Relaxed point defects in CuGeAsS (Pmn21)

Each is one defect in a periodic cell, named by the atoms that it adds and removes. Nearby atoms may have rearranged, and its site needn't be the most stable one. Unless it was free, the lattice is the bulk crystal's, which may come from another functional.

As in place of one Cu atom (As13Cu11Ge12S12, charge +2), loosely relaxed in r2SCAN+rVV10:
48
Lattice="3.8319 -7.6198 5.4359 3.8319 -7.6198 -5.4359 7.6638 7.6198 0" pbc="T T T"
As 9.558 -2.675 -4.232
S 5.949 -6.624 -4.042
Ge 9.561 -4.803 -3.015
Ge 9.586 2.902 -2.968
Ge 5.765 -4.67 -2.942
Cu 5.739 -8.464 -2.677
Cu 5.74 -0.813 -2.656
Cu 9.569 -0.847 -2.685
S 7.672 -8.537 -1.474
As 7.659 -4.954 -1.457
As 3.837 -4.927 -1.458
As 11.473 -4.934 -1.492
S 7.673 -0.929 -1.46
S 11.498 -0.866 -1.469
As 7.657 2.6 -1.503
S 3.84 -0.879 -1.439
Ge 7.675 -10.407 -0.259
Ge 11.481 -10.417 -0.334
Ge 3.837 -2.792 -0.283
Ge 7.663 -2.827 -0.287
Ge 11.487 -2.788 -0.33
Ge 7.645 4.705 -0.297
Cu 3.842 -6.767 0.043
Cu 7.653 -6.802 0.036
Cu 11.433 -6.753 0.013
Cu 7.66 0.803 0.04
Cu 3.898 0.865 0.031
As 7.732 -14.563 0.055
As 5.74 -10.262 1.202
As 9.596 -10.226 1.228
As 1.903 -2.661 1.216
As 5.746 -2.666 1.247
As 9.58 -2.676 1.204
S 9.591 0.91 1.226
S 5.756 -6.745 1.257
S 9.566 -6.73 1.264
S 13.274 -6.679 1.332
S 5.785 0.898 1.278
Ge 5.822 -4.829 2.381
Ge 9.594 -4.807 2.391
Ge 9.526 2.797 2.395
Cu 9.479 -0.833 2.667
Cu 5.786 -8.455 2.753
Cu 5.745 -0.831 2.765
S 11.448 -1.12 3.74
As 3.845 -4.89 3.883
As 7.695 -4.946 3.943
S 7.668 -0.867 3.981
